Relaxed surfaces of K6PdI4 (R-3c)

Miller indices refer to the conventional cell with roughly a = 13.6 Å, c = 17.0 Å. A slab's termination, or an adsorbate's site, needn't be the most stable one. Unless it was free, the lattice is the bulk crystal's, which may come from another functional.

A (11-20) slab (16 I, 24 K and 4 Pd atoms), relaxed in r2SCAN+rVV10:
44
Lattice="9.7024 0 0 0.3631 13.8442 0 0 0 27.3723" pbc="T T F"
K 0.79 1.698 7.952
K 4.243 5.224 7.952
I 1.558 7.78 7.953
I 3.837 12.987 7.953
I 7.368 3.461 8.688
K 4.496 9.645 8.85
K 0.9 11.122 8.85
K 6.555 0.027 9.361
K 8.18 6.895 9.361
Pd 5.225 6.983 10.145
Pd 9.873 13.783 10.145
I 7.549 10.383 10.244
I 2.516 3.461 10.395
K 2.709 0.085 11.251
K 2.324 6.837 11.251
K 9.104 2.553 11.739
K 5.631 4.369 11.739
I 2.698 10.383 12.124
K 5.915 8.549 12.656
K 9.183 12.217 12.656
I 5.919 0.893 12.86
I 8.816 6.029 12.86
I 1.068 0.893 14.512
I 3.964 6.029 14.512
K 1.064 8.549 14.716
K 4.332 12.217 14.716
I 7.549 10.383 15.249
K 4.253 2.553 15.634
K 0.78 4.369 15.634
K 7.56 0.085 16.121
K 7.175 6.837 16.121
I 7.368 3.461 16.978
I 2.698 10.383 17.128
Pd 0.374 6.983 17.228
Pd 5.022 13.783 17.228
K 1.704 0.027 18.011
K 3.328 6.895 18.011
K 9.347 9.645 18.523
K 5.751 11.122 18.523
I 2.516 3.461 18.684
K 5.641 1.698 19.421
K 9.094 5.224 19.421
I 6.409 7.78 19.419
I 8.689 12.987 19.419

A (11-20) slab (16 I, 24 K and 4 Pd atoms), relaxed in r2SCAN+rVV10 with the first 26 atoms held:
44
Lattice="9.7024 0 0 0.3631 13.8442 0 0 0 32.3885" pbc="T T F"
Pd 0 0 12.796
I 2.516 3.461 12.796
Pd 5.033 6.922 12.796
I 7.549 10.383 12.796
K 2.877 0.119 13.736
K 2.156 6.803 13.736
K 9.183 2.588 14.281
K 5.552 4.334 14.281
I 2.698 10.383 14.576
K 5.829 8.553 15.221
K 9.269 12.213 15.221
I 6.03 0.906 15.304
I 8.705 6.016 15.304
I 1.179 0.906 17.084
I 3.854 6.016 17.084
K 0.978 8.553 17.168
K 4.418 12.213 17.168
I 7.549 10.383 17.812
K 4.331 2.588 18.108
K 0.701 4.334 18.108
K 7.728 0.119 18.653
K 7.007 6.803 18.653
Pd 4.851 0 19.592
I 7.368 3.461 19.592
Pd 0.182 6.922 19.592
I 2.698 10.383 19.592
I 2.516 3.461 7.862
K 1.323 1.467 10.136
K 3.709 5.455 10.136
I 1.361 7.973 10.602
I 4.035 12.793 10.602
K 4.466 9.539 11.368
K 0.93 11.228 11.368
K 7.998 7.096 11.84
K 7.101 13.671 11.84
K 3.146 7.096 20.549
K 2.249 13.671 20.549
K 9.317 9.539 21.02
K 5.781 11.228 21.02
I 6.212 7.973 21.786
I 8.886 12.793 21.786
K 6.175 1.467 22.252
K 8.56 5.455 22.252
I 7.368 3.461 24.527

A (10-11) slab (16 I, 24 K and 4 Pd atoms), relaxed in r2SCAN+rVV10 with the first 22 atoms held:
44
Lattice="9.7024 0 0 -0.1815 9.7007 0 0 0 34.1356" pbc="T T F"
I 3.309 2.76 12.63
K 8.638 7.17 13.031
K 6.463 1.099 13.197
Pd 9.339 0.356 13.784
K 2.332 9.314 14.372
K 0.157 3.243 14.538
I 5.485 7.653 14.939
K 3.787 4.489 15.761
I 6.823 2.826 16.209
I 0.634 6.406 16.209
K 8.361 9.522 16.657
I 1.972 1.579 17.479
K 7.183 5.869 17.88
K 3.51 8.158 18.046
Pd 4.307 5.296 18.634
K 5.103 2.434 19.221
K 1.43 4.722 19.387
I 6.641 9.012 19.788
K 0.252 1.069 20.611
I 7.979 4.185 21.058
I 1.79 7.765 21.058
K 4.826 6.102 21.506
I 2.199 1.332 8.069
K 7.47 6.074 8.449
K 3.648 8.067 8.4
Pd 4.637 5.203 8.578
K 5.295 2.35 9.336
K 1.88 4.332 9.73
I 6.636 8.942 10.23
K 0.334 0.759 10.854
I 8.211 4.026 11.284
I 1.909 7.41 11.35
K 5.015 5.908 11.685
I 3.15 2.759 22.131
K 8.516 7.41 22.673
K 6.109 0.896 22.873
Pd 9.133 0.694 23.735
K 2.174 9.402 24.278
K 8.319 3.556 24.634
I 5.307 7.32 24.575
K 3.232 4.509 25.164
I 0.393 6.401 25.627
I 5.393 2.023 26.061
K 7.728 9.139 26.279

A (21-31) slab (24 I, 36 K and 6 Pd atoms), relaxed in r2SCAN+rVV10 with the first 34 atoms held:
66
Lattice="9.7024 0 0 0.5446 21.8501 0 0 0 30.9332" pbc="T T F"
K 1.16 15.461 12.086
I 6.03 0.081 12.242
K 5.552 3.657 12.336
K 2.156 6.174 12.586
I 7.549 9.868 12.806
K 7.189 13.337 12.953
K 4.599 18.94 13.225
I 7.731 17.001 13.268
I 8.705 4.937 13.832
Pd 0.363 13.158 13.883
I 1.723 21.378 13.934
K 5.829 7.375 14.541
I 2.698 9.315 14.498
K 3.24 12.978 14.813
I 2.879 16.447 14.959
K 8.272 20.141 15.18
K 4.331 0.807 15.43
I 3.854 4.384 15.523
K 9.269 10.854 15.68
K 0.701 2.467 15.973
Pd 5.396 19.736 16.036
K 9.546 15.155 16.099
K 0.978 6.769 16.392
I 6.393 13.239 16.548
K 5.916 16.815 16.642
K 2.519 19.331 16.892
I 7.368 1.176 17.112
K 7.007 4.644 17.259
K 4.418 10.248 17.531
I 7.549 8.308 17.574
I 9.068 18.095 18.138
Pd 0.182 4.465 18.189
I 1.542 12.685 18.24
K 6.192 20.532 18.847
K 0.377 2.548 7.935
K 6.574 0.517 8.83
K 4.084 5.841 8.992
I 7.138 3.921 9.071
Pd 10.004 21.782 9.201
I 1.439 8.117 9.767
I 2.705 18.146 10.465
I 2.505 3.184 10.575
K 3.05 21.515 10.607
K 8.044 6.914 10.877
K 9.348 19.471 11.227
K 4.475 9.582 11.253
I 3.98 12.944 11.432
Pd 5.1 6.624 11.67
K 0.967 11.046 11.738
K 9.124 1.879 11.758
I 2.496 0.706 18.575
K 3.202 4.128 19.036
I 2.732 7.766 19.217
K 8.046 11.425 19.444
I 4.148 17.379 19.65
K 5.214 14.133 19.817
K 9.115 2.09 19.877
K 1.118 15.893 20.007
K 9.341 6.505 20.322
I 6.309 4.624 20.687
Pd 5.104 11.133 20.653
K 5.759 8.076 20.847
K 2.128 10.716 21.085
I 8.349 14.183 21.541
I 8.871 9.306 22.233
K 6.683 11.756 23.175

A (10-10) slab (24 I, 36 K and 6 Pd atoms), relaxed in r2SCAN+rVV10 with the first 30 atoms held:
66
Lattice="13.5922 0 0 0 17.1165 0 0 0 27.9212" pbc="T T F"
K 12.653 1.065 11.704
K 0.94 9.624 11.704
K 1.485 4.64 12.018
K 5.311 6.771 11.979
K 12.108 13.198 12.018
K 8.281 15.329 11.979
K 5.856 1.787 12.294
K 7.736 10.346 12.294
I 9.304 1.426 13.54
I 4.288 9.985 13.54
K 11.168 4.64 13.646
K 2.424 13.198 13.646
Pd 0 2.853 13.961
I 0 7.132 13.961
I 8.576 7.132 13.961
Pd 0 11.411 13.961
I 0 15.69 13.961
I 5.016 15.69 13.961
K 2.424 1.065 14.275
K 11.168 9.624 14.275
I 4.288 4.279 14.381
I 9.304 12.837 14.381
K 7.736 3.918 15.627
K 5.856 12.476 15.627
K 12.108 1.065 15.903
K 5.311 7.493 15.942
K 1.485 9.624 15.903
K 8.281 16.051 15.942
K 0.94 4.64 16.217
K 12.653 13.198 16.217
K 5.48 6.725 7.974
K 8.112 15.283 7.974
K 4.868 2.007 8.402
K 8.724 10.565 8.402
Pd 6.658 0.03 9.71
Pd 6.934 8.589 9.71
I 2.661 7.199 9.777
I 10.932 15.757 9.777
K 9.228 1.82 9.906
K 4.365 10.378 9.906
I 6.797 4.331 10.033
I 6.795 12.889 10.033
I 11.665 4.191 10.171
I 1.927 12.749 10.171
K 9.456 6.813 10.437
K 4.137 15.372 10.437
I 2.611 1.425 10.78
I 10.982 9.983 10.78
I 10.982 4.281 17.142
I 2.611 12.839 17.142
K 9.456 7.45 17.484
K 4.137 16.009 17.484
I 1.927 1.515 17.75
I 11.665 10.073 17.75
I 6.795 1.374 17.888
I 6.797 9.933 17.888
K 4.365 3.885 18.015
K 9.228 12.444 18.015
I 2.661 7.065 18.144
I 10.932 15.623 18.144
Pd 6.934 5.675 18.211
Pd 6.658 14.233 18.211
K 8.724 3.699 19.519
K 4.868 12.257 19.519
K 5.48 7.539 19.947
K 8.112 16.097 19.947

A (12-32) slab (24 I, 36 K and 6 Pd atoms), relaxed in r2SCAN+rVV10 with the first 28 atoms held:
66
Lattice="13.849 0 0 0.2543 16.6979 0 0 0 27.4983" pbc="T T F"
K 0.448 8.067 11.594
K 5.528 1.637 11.728
K 1.905 4.098 11.823
I 3.78 7.042 11.775
I 3.907 15.391 11.775
K 7.239 14.366 11.957
I 8.116 4.263 12.198
K 9.752 0.969 12.409
K 0.576 14.886 12.686
I 10.832 13.942 12.809
K 8.957 10.862 12.954
I 1.319 11.163 13.232
K 4.733 10 13.365
Pd 7.179 0.102 13.749
Pd 7.306 8.451 13.749
K 9.879 6.901 14.133
I 13.293 5.738 14.266
K 5.655 6.039 14.544
I 3.78 2.959 14.689
K 0.188 2.015 14.813
K 4.86 15.932 15.09
I 6.496 12.638 15.3
K 7.373 2.535 15.542
I 10.705 1.51 15.723
I 10.832 9.859 15.723
K 12.707 12.803 15.675
K 9.084 15.264 15.771
K 0.315 8.834 15.904
I 9.958 5.095 7.85
K 12.33 7.617 8.021
K 12.886 3.243 8.099
K 2.782 6.522 8.539
I 1.209 9.691 8.583
K 7.335 3.291 8.8
I 3.856 3.05 8.998
K 1.898 0.019 9.239
I 8.169 0.102 9.419
Pd 0.42 14.214 9.52
K 11.579 15.47 9.545
Pd 0.155 5.538 9.598
K 2.995 12.393 9.969
I 6.329 11.285 10.5
K 12.842 11.661 10.494
K 7.257 7.776 10.821
I 10.884 8.666 11.013
K 11.404 5.029 11.176
I 13.1 1.576 11.359
I 1.512 15.325 16.139
K 3.208 11.872 16.322
I 3.728 8.235 16.485
K 7.355 9.126 16.678
K 1.77 5.24 17.004
I 8.283 5.616 16.998
K 11.617 4.508 17.53
Pd 0.609 11.363 17.9
K 3.033 1.431 17.954
Pd 0.343 2.687 17.978
I 6.189 0.101 18.08
K 12.46 0.185 18.259
I 10.756 13.851 18.501
K 7.277 13.61 18.699
I 13.403 7.211 18.915
K 11.83 10.379 18.959
K 1.727 13.658 19.399
K 2.282 9.284 19.478
I 4.654 11.806 19.649
